Relaxed structures from a DFT study of C2H6 adsorbed on α-quartz SiO2(0001) with 9.7 geminal silanols per nm²

They can include metastable forms and reference structures, such as a clean host or a free molecule. Learned potentials proposed many of the starting structures, and made any amorphous part.

A slab (C2H34O84Si35), relaxed in r2SCAN+rVV10 with the first 56 atoms held:
155
Lattice="12.8783 0 0 -6.4392 11.153 0 0 0 30" pbc="T T F"
O 4.898 0.035 5
H 0.004 0.703 5.009
O 0.299 1.628 5
H 8.283 2.296 5.009
O 8.578 3.221 5
H 3.683 3.89 5.009
O 3.978 4.815 5
H -0.916 5.483 5.009
O -0.621 6.408 5
H 7.363 7.076 5.009
O 7.658 8.001 5
H 2.764 8.669 5.009
O 3.058 9.595 5
H -1.836 10.263 5.009
H 6.634 0.006 5.192
H 2.035 1.599 5.192
H 10.314 3.192 5.192
H 5.714 4.786 5.192
H 1.115 6.379 5.192
H -3.485 7.972 5.192
H 4.794 9.565 5.192
O 7.541 0.274 5.441
O 2.942 1.867 5.441
O -1.658 3.46 5.441
O 6.621 5.053 5.441
O 2.022 6.647 5.441
O -2.578 8.24 5.441
O 5.701 9.833 5.441
Si 4.106 0.968 6.098
Si -0.493 2.562 6.098
Si 7.786 4.155 6.098
Si 3.187 5.748 6.098
Si -1.413 7.341 6.098
Si 6.866 8.935 6.098
Si 2.267 10.528 6.098
O 9.677 0.513 6.697
O 5.077 2.107 6.697
O 0.478 3.7 6.697
O 8.757 5.293 6.697
O 4.157 6.887 6.697
O -0.442 8.48 6.697
O -5.042 10.073 6.697
O -0.869 1.538 7.291
O 7.41 3.131 7.291
O 2.81 4.724 7.291
O -1.789 6.317 7.291
O 6.49 7.911 7.291
O 1.891 9.504 7.291
O -2.709 11.097 7.291
Si 10.744 0.739 7.89
Si 6.144 2.333 7.89
Si 1.545 3.926 7.89
Si -3.054 5.519 7.89
Si 5.224 7.113 7.89
Si 0.625 8.706 7.89
Si -3.974 10.299 7.89
O 6.616 0.913 8.485
O 2.02 2.506 8.483
O 10.297 4.099 8.485
O 5.698 5.693 8.485
O 1.097 7.285 8.484
O -3.502 8.879 8.486
O 4.777 10.472 8.486
O 10.067 1.574 9.096
O 5.466 3.168 9.095
O 0.867 4.76 9.096
O 9.145 6.355 9.095
O 4.546 7.947 9.095
O -0.055 9.54 9.095
O -4.652 11.134 9.095
Si 1.749 1.476 9.698
Si 10.028 3.068 9.7
Si 5.428 4.662 9.699
Si 0.828 6.255 9.699
Si -3.771 7.849 9.7
Si 4.507 9.441 9.7
Si -0.095 11.034 9.698
O 4.892 0.089 10.374
O 0.297 1.688 10.371
O 8.576 3.276 10.377
O 3.976 4.87 10.374
O -0.624 6.462 10.376
O 7.657 8.06 10.38
O 3.054 9.648 10.375
O 7.486 0.117 10.819
O 2.891 1.713 10.819
O -1.707 3.308 10.818
O 6.572 4.899 10.817
O 1.972 6.494 10.816
O -2.627 8.085 10.818
O 5.649 9.678 10.82
Si 4.188 1.031 11.485
Si -0.411 2.624 11.484
Si 7.869 4.218 11.485
Si 3.27 5.814 11.482
Si -1.33 7.404 11.485
Si 6.947 9.001 11.489
Si 2.346 10.59 11.484
O 9.852 0.534 11.987
O 5.26 2.125 11.987
O 0.657 3.716 11.999
O 8.939 5.313 11.989
O 4.341 6.909 11.985
O -0.26 8.498 11.989
O -4.866 10.099 11.996
O 3.74 0.203 12.798
O -0.864 1.785 12.788
O 7.418 3.39 12.798
O 2.82 4.988 12.796
O -1.779 6.576 12.799
O 6.498 8.17 12.801
O 1.899 9.762 12.799
Si 10.765 0.884 13.281
Si 6.169 2.483 13.282
Si 1.576 4.077 13.286
Si -3.026 5.666 13.283
Si 5.249 7.262 13.282
Si 0.649 8.856 13.283
Si -3.95 10.452 13.287
O 6.91 1.234 13.994
O 2.33 2.83 13.989
O -2.281 4.414 13.987
O 5.99 6.01 13.991
O 1.39 7.607 13.996
O -3.209 9.198 13.992
O 5.061 10.784 13.991
H 6.501 0.366 14.182
H 1.915 1.971 14.203
H 10.186 3.549 14.186
H 5.58 5.143 14.18
H 0.983 6.737 14.184
H -3.619 8.331 14.183
H 4.65 9.917 14.179
H 0.622 0.012 14.31
O 1.577 0.199 14.304
H 8.886 1.592 14.274
O 9.841 1.784 14.29
H 4.288 3.185 14.278
O 5.243 3.38 14.289
H -0.297 4.772 14.301
O 0.656 4.976 14.298
H 7.975 6.365 14.286
O 8.929 6.559 14.296
H 3.368 7.958 14.283
O 4.322 8.154 14.292
H -1.229 9.559 14.283
O -0.275 9.754 14.291
H -0.353 2.391 15.263
C -0.27 2.26 16.345
H -0.577 1.237 16.571
H 0.786 2.358 16.605
H 10.699 3.174 16.817
H -0.823 4.298 16.849
C -1.127 3.277 17.084
H -1.045 3.15 18.165

A slab (C2H34O84Si35), relaxed in r2SCAN+rVV10 with the first 56 atoms held:
155
Lattice="12.8783 0 0 -6.4392 11.153 0 0 0 30" pbc="T T F"
O 4.898 0.035 5
H 0.004 0.703 5.009
O 0.299 1.628 5
H 8.283 2.296 5.009
O 8.578 3.221 5
H 3.683 3.89 5.009
O 3.978 4.815 5
H -0.916 5.483 5.009
O -0.621 6.408 5
H 7.363 7.076 5.009
O 7.658 8.001 5
H 2.764 8.669 5.009
O 3.058 9.595 5
H -1.836 10.263 5.009
H 6.634 0.006 5.192
H 2.035 1.599 5.192
H 10.314 3.192 5.192
H 5.714 4.786 5.192
H 1.115 6.379 5.192
H -3.485 7.972 5.192
H 4.794 9.565 5.192
O 7.541 0.274 5.441
O 2.942 1.867 5.441
O -1.658 3.46 5.441
O 6.621 5.053 5.441
O 2.022 6.647 5.441
O -2.578 8.24 5.441
O 5.701 9.833 5.441
Si 4.106 0.968 6.098
Si -0.493 2.562 6.098
Si 7.786 4.155 6.098
Si 3.187 5.748 6.098
Si -1.413 7.341 6.098
Si 6.866 8.935 6.098
Si 2.267 10.528 6.098
O 9.677 0.513 6.697
O 5.077 2.107 6.697
O 0.478 3.7 6.697
O 8.757 5.293 6.697
O 4.157 6.887 6.697
O -0.442 8.48 6.697
O -5.042 10.073 6.697
O -0.869 1.538 7.291
O 7.41 3.131 7.291
O 2.81 4.724 7.291
O -1.789 6.317 7.291
O 6.49 7.911 7.291
O 1.891 9.504 7.291
O -2.709 11.097 7.291
Si 10.744 0.739 7.89
Si 6.144 2.333 7.89
Si 1.545 3.926 7.89
Si -3.054 5.519 7.89
Si 5.224 7.113 7.89
Si 0.625 8.706 7.89
Si -3.974 10.299 7.89
O 6.616 0.912 8.484
O 2.017 2.507 8.486
O 10.296 4.099 8.486
O 5.695 5.693 8.485
O 1.1 7.286 8.483
O -3.503 8.879 8.485
O 4.779 10.473 8.485
O 10.065 1.573 9.095
O 5.465 3.167 9.095
O 0.867 4.761 9.095
O 9.147 6.354 9.096
O 4.547 7.948 9.096
O -0.052 9.54 9.096
O -4.653 11.134 9.095
Si 1.748 1.475 9.701
Si 10.026 3.068 9.7
Si 5.425 4.661 9.699
Si 0.829 6.256 9.697
Si -3.771 7.848 9.7
Si 4.51 9.442 9.7
Si -0.092 11.035 9.698
O 4.896 0.088 10.376
O 0.297 1.685 10.38
O 8.573 3.274 10.375
O 3.973 4.869 10.376
O -0.623 6.469 10.371
O 7.655 8.054 10.377
O 3.058 9.651 10.375
O 7.492 0.122 10.815
O 2.891 1.71 10.819
O -1.71 3.305 10.819
O 6.568 4.897 10.818
O 1.971 6.492 10.818
O -2.628 8.089 10.817
O 5.653 9.679 10.818
Si 4.189 1.029 11.486
Si -0.412 2.627 11.488
Si 7.866 4.216 11.484
Si 3.268 5.811 11.485
Si -1.331 7.406 11.483
Si 6.95 8.997 11.486
Si 2.351 10.595 11.482
O 9.86 0.537 11.986
O 5.259 2.125 11.989
O 0.654 3.725 11.994
O 8.935 5.312 11.986
O 4.338 6.906 11.988
O -0.264 8.5 11.995
O -4.856 10.088 11.992
O 3.741 0.201 12.8
O -0.861 1.799 12.802
O 7.418 3.389 12.799
O 2.818 4.984 12.799
O -1.782 6.568 12.788
O 6.497 8.17 12.799
O 1.9 9.769 12.796
Si 10.768 0.891 13.283
Si 6.168 2.483 13.283
Si 1.569 4.079 13.286
Si -3.033 5.668 13.281
Si 5.247 7.263 13.283
Si 0.656 8.857 13.282
Si -3.946 10.447 13.286
O 6.909 1.233 13.996
O 2.309 2.826 13.993
O -2.296 4.417 13.994
O 5.988 6.013 13.994
O 1.41 7.606 13.978
O -3.205 9.199 14.001
O 5.069 10.792 13.991
H 6.502 0.365 14.185
H 1.901 1.958 14.181
H 10.172 3.549 14.181
H 5.579 5.145 14.183
H 0.997 6.746 14.194
H -3.611 8.33 14.191
H 4.659 9.924 14.181
O 1.568 0.193 14.292
H 8.887 1.588 14.283
O 9.841 1.784 14.292
H 4.289 3.184 14.283
O 5.243 3.38 14.291
H -0.302 4.788 14.303
O 0.653 4.977 14.302
H 7.965 6.375 14.271
O 8.919 6.568 14.285
H 3.368 7.965 14.28
O 4.322 8.161 14.29
H -1.212 9.544 14.314
O -0.261 9.751 14.301
H -5.825 11.15 14.284
H -1.169 7.127 15.27
C -1.306 7.099 16.354
H -1.764 6.138 16.596
H -2.027 7.879 16.605
H 0.729 6.512 16.83
H 0.467 8.255 16.828
C 0.014 7.296 17.085
H -0.128 7.275 18.166

A slab (C2H34O84Si35), relaxed in r2SCAN+rVV10 with the first 56 atoms held:
155
Lattice="12.8783 0 0 -6.4392 11.153 0 0 0 30" pbc="T T F"
O 4.898 0.035 5
H 0.004 0.703 5.009
O 0.299 1.628 5
H 8.283 2.296 5.009
O 8.578 3.221 5
H 3.683 3.89 5.009
O 3.978 4.815 5
H -0.916 5.483 5.009
O -0.621 6.408 5
H 7.363 7.076 5.009
O 7.658 8.001 5
H 2.764 8.669 5.009
O 3.058 9.595 5
H -1.836 10.263 5.009
H 6.634 0.006 5.192
H 2.035 1.599 5.192
H 10.314 3.192 5.192
H 5.714 4.786 5.192
H 1.115 6.379 5.192
H -3.485 7.972 5.192
H 4.794 9.565 5.192
O 7.541 0.274 5.441
O 2.942 1.867 5.441
O -1.658 3.46 5.441
O 6.621 5.053 5.441
O 2.022 6.647 5.441
O -2.578 8.24 5.441
O 5.701 9.833 5.441
Si 4.106 0.968 6.098
Si -0.493 2.562 6.098
Si 7.786 4.155 6.098
Si 3.187 5.748 6.098
Si -1.413 7.341 6.098
Si 6.866 8.935 6.098
Si 2.267 10.528 6.098
O 9.677 0.513 6.697
O 5.077 2.107 6.697
O 0.478 3.7 6.697
O 8.757 5.293 6.697
O 4.157 6.887 6.697
O -0.442 8.48 6.697
O -5.042 10.073 6.697
O -0.869 1.538 7.291
O 7.41 3.131 7.291
O 2.81 4.724 7.291
O -1.789 6.317 7.291
O 6.49 7.911 7.291
O 1.891 9.504 7.291
O -2.709 11.097 7.291
Si 10.744 0.739 7.89
Si 6.144 2.333 7.89
Si 1.545 3.926 7.89
Si -3.054 5.519 7.89
Si 5.224 7.113 7.89
Si 0.625 8.706 7.89
Si -3.974 10.299 7.89
O 6.616 0.913 8.485
O 2.017 2.507 8.487
O 10.296 4.099 8.485
O 5.694 5.692 8.485
O 1.1 7.286 8.483
O -3.502 8.879 8.484
O 4.779 10.473 8.485
O 10.065 1.573 9.095
O 5.463 3.167 9.095
O 0.867 4.762 9.095
O 9.148 6.354 9.096
O 4.547 7.948 9.096
O -0.052 9.54 9.097
O -4.653 11.134 9.095
Si 1.748 1.475 9.701
Si 10.026 3.067 9.699
Si 5.423 4.661 9.698
Si 0.829 6.256 9.698
Si -3.77 7.849 9.699
Si 4.51 9.442 9.699
Si -0.092 11.035 9.699
O 4.896 0.088 10.377
O 0.298 1.685 10.38
O 8.572 3.274 10.374
O 3.972 4.868 10.376
O -0.623 6.469 10.372
O 7.657 8.055 10.377
O 3.058 9.652 10.375
O 7.491 0.121 10.816
O 2.892 1.71 10.819
O -1.71 3.305 10.819
O 6.566 4.896 10.817
O 1.971 6.494 10.818
O -2.626 8.091 10.816
O 5.653 9.679 10.818
Si 4.189 1.029 11.487
Si -0.412 2.627 11.488
Si 7.865 4.216 11.482
Si 3.267 5.811 11.486
Si -1.33 7.407 11.483
Si 6.95 8.997 11.486
Si 2.351 10.595 11.483
O 9.859 0.537 11.987
O 5.259 2.124 11.99
O 0.654 3.726 11.993
O 8.932 5.314 11.982
O 4.339 6.905 11.988
O -0.262 8.498 11.999
O -4.858 10.09 11.992
O 3.74 0.201 12.801
O -0.861 1.799 12.801
O 7.418 3.39 12.798
O 2.817 4.985 12.8
O -1.786 6.57 12.787
O 6.498 8.169 12.799
O 1.902 9.767 12.797
Si 10.768 0.891 13.284
Si 6.169 2.484 13.284
Si 1.567 4.08 13.286
Si -3.035 5.666 13.277
Si 5.248 7.263 13.282
Si 0.657 8.859 13.286
Si -3.948 10.447 13.286
O 6.91 1.236 13.998
O 2.309 2.828 13.994
O -2.292 4.415 13.983
O 5.989 6.013 13.995
O 1.408 7.609 13.988
O -3.209 9.198 14.001
O 5.069 10.792 13.992
H 6.504 0.366 14.185
H 1.9 1.959 14.182
H 10.176 3.55 14.183
H 5.58 5.145 14.182
H 0.991 6.752 14.203
H -3.617 8.33 14.192
H 4.66 9.925 14.181
O 1.566 0.194 14.293
H 8.888 1.589 14.286
O 9.842 1.785 14.294
H 4.29 3.186 14.283
O 5.243 3.382 14.29
H -0.306 4.785 14.297
O 0.649 4.975 14.302
H 7.963 6.368 14.271
O 8.918 6.559 14.288
H 3.369 7.965 14.28
O 4.323 8.16 14.29
H -1.209 9.547 14.32
O -0.26 9.76 14.298
H -5.827 11.151 14.284
H -1.251 7.049 15.278
C -1.233 7.185 16.363
H -0.227 7.513 16.632
H -1.922 8 16.594
H -2.623 5.578 16.799
H -0.93 5.091 16.852
C -1.622 5.903 17.085
H -1.611 6.043 18.167

A slab (C2H34O84Si35), relaxed in r2SCAN+rVV10 with the first 56 atoms held:
155
Lattice="12.8783 0 0 -6.4392 11.153 0 0 0 30" pbc="T T F"
O 4.898 0.035 5
H 0.004 0.703 5.009
O 0.299 1.628 5
H 8.283 2.296 5.009
O 8.578 3.221 5
H 3.683 3.89 5.009
O 3.978 4.815 5
H -0.916 5.483 5.009
O -0.621 6.408 5
H 7.363 7.076 5.009
O 7.658 8.001 5
H 2.764 8.669 5.009
O 3.058 9.595 5
H -1.836 10.263 5.009
H 6.634 0.006 5.192
H 2.035 1.599 5.192
H 10.314 3.192 5.192
H 5.714 4.786 5.192
H 1.115 6.379 5.192
H -3.485 7.972 5.192
H 4.794 9.565 5.192
O 7.541 0.274 5.441
O 2.942 1.867 5.441
O -1.658 3.46 5.441
O 6.621 5.053 5.441
O 2.022 6.647 5.441
O -2.578 8.24 5.441
O 5.701 9.833 5.441
Si 4.106 0.968 6.098
Si -0.493 2.562 6.098
Si 7.786 4.155 6.098
Si 3.187 5.748 6.098
Si -1.413 7.341 6.098
Si 6.866 8.935 6.098
Si 2.267 10.528 6.098
O 9.677 0.513 6.697
O 5.077 2.107 6.697
O 0.478 3.7 6.697
O 8.757 5.293 6.697
O 4.157 6.887 6.697
O -0.442 8.48 6.697
O -5.042 10.073 6.697
O -0.869 1.538 7.291
O 7.41 3.131 7.291
O 2.81 4.724 7.291
O -1.789 6.317 7.291
O 6.49 7.911 7.291
O 1.891 9.504 7.291
O -2.709 11.097 7.291
Si 10.744 0.739 7.89
Si 6.144 2.333 7.89
Si 1.545 3.926 7.89
Si -3.054 5.519 7.89
Si 5.224 7.113 7.89
Si 0.625 8.706 7.89
Si -3.974 10.299 7.89
O 6.616 0.914 8.487
O 2.016 2.506 8.485
O 10.295 4.098 8.485
O 5.699 5.693 8.483
O 1.097 7.286 8.484
O -3.5 8.879 8.485
O 4.777 10.472 8.485
O 10.063 1.573 9.095
O 5.466 3.169 9.095
O 0.868 4.761 9.096
O 9.147 6.354 9.095
O 4.547 7.947 9.097
O -0.053 9.541 9.095
O -4.652 11.133 9.095
Si 1.747 1.474 9.699
Si 10.023 3.067 9.698
Si 5.429 4.663 9.698
Si 0.829 6.256 9.699
Si -3.769 7.849 9.699
Si 4.508 9.441 9.699
Si -0.092 11.035 9.701
O 4.897 0.092 10.38
O 0.294 1.68 10.374
O 8.571 3.274 10.376
O 3.977 4.876 10.372
O -0.622 6.462 10.377
O 7.657 8.058 10.375
O 3.057 9.648 10.377
O 7.491 0.117 10.819
O 2.889 1.712 10.819
O -1.713 3.302 10.818
O 6.571 4.9 10.817
O 1.974 6.498 10.816
O -2.626 8.085 10.818
O 5.652 9.68 10.817
Si 4.188 1.034 11.488
Si -0.414 2.623 11.482
Si 7.867 4.218 11.485
Si 3.269 5.814 11.483
Si -1.329 7.404 11.486
Si 6.951 9.001 11.483
Si 2.35 10.589 11.487
O 9.858 0.531 11.99
O 5.254 2.132 11.993
O 0.653 3.721 11.983
O 8.939 5.311 11.987
O 4.338 6.905 11.999
O -0.258 8.497 11.991
O -4.859 10.097 11.987
O 3.739 0.206 12.801
O -0.861 1.797 12.798
O 7.417 3.392 12.8
O 2.813 4.977 12.787
O -1.78 6.576 12.799
O 6.502 8.174 12.797
O 1.901 9.761 12.8
Si 10.768 0.89 13.284
Si 6.167 2.486 13.286
Si 1.565 4.073 13.277
Si -3.03 5.67 13.282
Si 5.256 7.265 13.287
Si 0.652 8.854 13.286
Si -3.95 10.451 13.283
O 6.909 1.234 13.993
O 2.308 2.822 13.983
O -2.289 4.42 13.994
O 6.008 6.016 13.988
O 1.391 7.605 14.001
O -3.209 9.199 13.992
O 5.071 10.795 13.998
H 6.5 0.366 14.182
H 1.898 1.957 14.184
H 10.18 3.552 14.182
H 5.591 5.158 14.203
H 0.983 6.737 14.192
H -3.619 8.331 14.181
H 4.664 9.926 14.185
O 1.564 0.192 14.294
H 8.89 1.593 14.283
O 9.843 1.789 14.291
H 4.293 3.192 14.296
O 5.248 3.381 14.302
H -0.316 4.774 14.271
O 0.639 4.965 14.289
H 7.968 6.372 14.279
O 8.922 6.567 14.289
H 3.391 7.953 14.321
O 4.34 8.166 14.299
H -1.227 9.558 14.285
O -0.273 9.754 14.293
H -5.829 11.149 14.286
H 3.346 5.452 15.278
C 3.36 5.586 16.363
H 4.367 5.907 16.637
H 2.675 6.404 16.593
H 3.649 3.489 16.85
H 1.959 3.987 16.792
C 2.961 4.305 17.081
H 2.968 4.443 18.164
